Relaxed structures from a DFT study of gaseous Ge(CH2SiMe3)Cl3; name: trichloro(trimethylsilylmethyl)germane

They can include metastable forms and fragments. An ion may have rearranged or come apart. Learned potentials proposed many of the starting structures.

The neutral form of Ge(CH2SiMe3)Cl3 (4 C, 3 Cl, 1 Ge, 11 H and 1 Si atoms, singlet), relaxed in ωB97X-D3(BJ):
20
pbc="F F F"
Ge -2.422 -0.034 -0.941
C 2.209 0.859 -0.315
Si 0.594 0.07 0.205
C 0.301 0.36 2.027
C 0.621 -1.757 -0.181
C -0.78 0.924 -0.78
H 2.405 0.696 -1.387
H 2.2 1.945 -0.132
H 3.051 0.429 0.25
H -0.656 -0.071 2.357
H 0.291 1.437 2.261
H 1.105 -0.105 2.621
H 0.74 -1.94 -1.26
H 1.465 -2.237 0.34
H -0.302 -2.26 0.146
H -0.445 1.104 -1.815
H -1.015 1.902 -0.33
Cl -2.281 -1.583 -2.399
Cl -4.033 1.229 -1.543
Cl -3.048 -0.968 0.875

The cation of Ge(CH2SiMe3)Cl3 (4 C, 3 Cl, 1 Ge, 11 H and 1 Si atoms, charge +1, doublet), relaxed in ωB97X-D3(BJ):
20
pbc="F F F"
Ge -2.265 0.882 -1.16
C 2.425 0.097 -0.109
Si 0.215 -0.162 0.301
C 0.278 0.164 2.108
C 0.061 -1.889 -0.309
C -0.371 1.182 -0.811
H 2.448 -0.152 -1.176
H 2.537 1.151 0.173
H 2.779 -0.661 0.599
H -0.748 0.091 2.505
H 0.655 1.173 2.332
H 0.896 -0.581 2.631
H 0.237 -1.96 -1.393
H 0.741 -2.571 0.222
H -0.973 -2.225 -0.114
H 0.132 1.174 -1.789
H -0.26 2.173 -0.345
Cl -2.468 -0.47 -2.765
Cl -3.318 2.659 -1.505
Cl -3.001 -0.077 0.605

The anion of Ge(CH2SiMe3)Cl3 (4 C, 3 Cl, 1 Ge, 11 H and 1 Si atoms, charge -1, doublet), relaxed in ωB97X-D3(BJ):
20
pbc="F F F"
Ge -2.352 -0.362 -1.131
C 2.1 0.765 -0.49
Si 0.502 0.078 0.235
C 0.467 0.441 2.077
C 0.515 -1.781 -0.009
C -0.954 0.906 -0.597
H 2.146 0.551 -1.571
H 2.157 1.859 -0.359
H 2.986 0.315 -0.012
H -0.481 0.074 2.503
H 0.531 1.525 2.269
H 1.303 -0.052 2.601
H 0.505 -2.037 -1.08
H 1.417 -2.221 0.451
H -0.37 -2.239 0.459
H -0.647 1.426 -1.515
H -1.429 1.626 0.086
Cl -1.351 -0.969 -3.211
Cl -4.001 0.981 -1.808
Cl -3.045 -0.886 1.099

The neutral form of Ge(CH2SiMe3)Cl2 (4 C, 2 Cl, 1 Ge, 11 H and 1 Si atoms, doublet), relaxed in ωB97X-D3(BJ):
19
pbc="F F F"
Ge 1.97 2.093 0.005
C -0.647 -1.714 1.256
Si -0.282 -0.258 0.134
C -1.856 0.695 -0.186
C 0.466 -0.868 -1.463
C 0.93 0.853 1.079
H 0.264 -2.298 1.461
H -1.063 -1.381 2.22
H -1.382 -2.389 0.787
H -1.676 1.571 -0.825
H -2.307 1.043 0.757
H -2.593 0.05 -0.692
H 0.668 -0.044 -2.164
H 1.414 -1.4 -1.287
H -0.231 -1.567 -1.954
H 0.377 1.435 1.833
H 1.678 0.239 1.606
Cl 3.519 0.973 -1.005
Cl 0.753 2.966 -1.56

The cation of Ge(CH2SiMe3)Cl2 (4 C, 2 Cl, 1 Ge, 11 H and 1 Si atoms, charge +1, singlet), relaxed in ωB97X-D3(BJ):
19
pbc="F F F"
Ge 1.847 1.64 -0.347
C -0.63 -1.792 1.29
Si -0.396 -0.333 0.176
C -1.926 0.665 -0.137
C 0.455 -0.788 -1.434
C 0.877 0.863 1.052
H 0.314 -2.332 1.46
H -1.037 -1.486 2.267
H -1.345 -2.496 0.835
H -1.721 1.56 -0.746
H -2.391 0.991 0.807
H -2.667 0.058 -0.681
H 0.641 0.077 -2.104
H 1.406 -1.323 -1.277
H -0.195 -1.454 -2.025
H 0.36 1.646 1.627
H 1.581 0.304 1.687
Cl 3.711 1.006 -0.96
Cl 1.115 3.196 -1.491

The anion of Ge(CH2SiMe3)Cl2 (4 C, 2 Cl, 1 Ge, 11 H and 1 Si atoms, charge -1, singlet), relaxed in ωB97X-D3(BJ):
19
pbc="F F F"
Ge 0.134 -2.873 -0.002
C 0.07 1.67 1.506
Si 0.076 0.382 0.118
C -0.818 1.14 -1.349
C 1.878 0.114 -0.355
C -0.742 -1.185 0.679
H 0.619 1.297 2.387
H 0.544 2.613 1.184
H -0.961 1.896 1.825
H -0.846 0.418 -2.18
H -0.317 2.061 -1.692
H -1.858 1.393 -1.083
H 2.447 -0.329 0.479
H 1.951 -0.573 -1.213
H 2.358 1.069 -0.631
H -0.709 -1.266 1.78
H -1.8 -1.2 0.375
Cl -1.714 -4.213 0.413
Cl -0.312 -2.415 -2.241
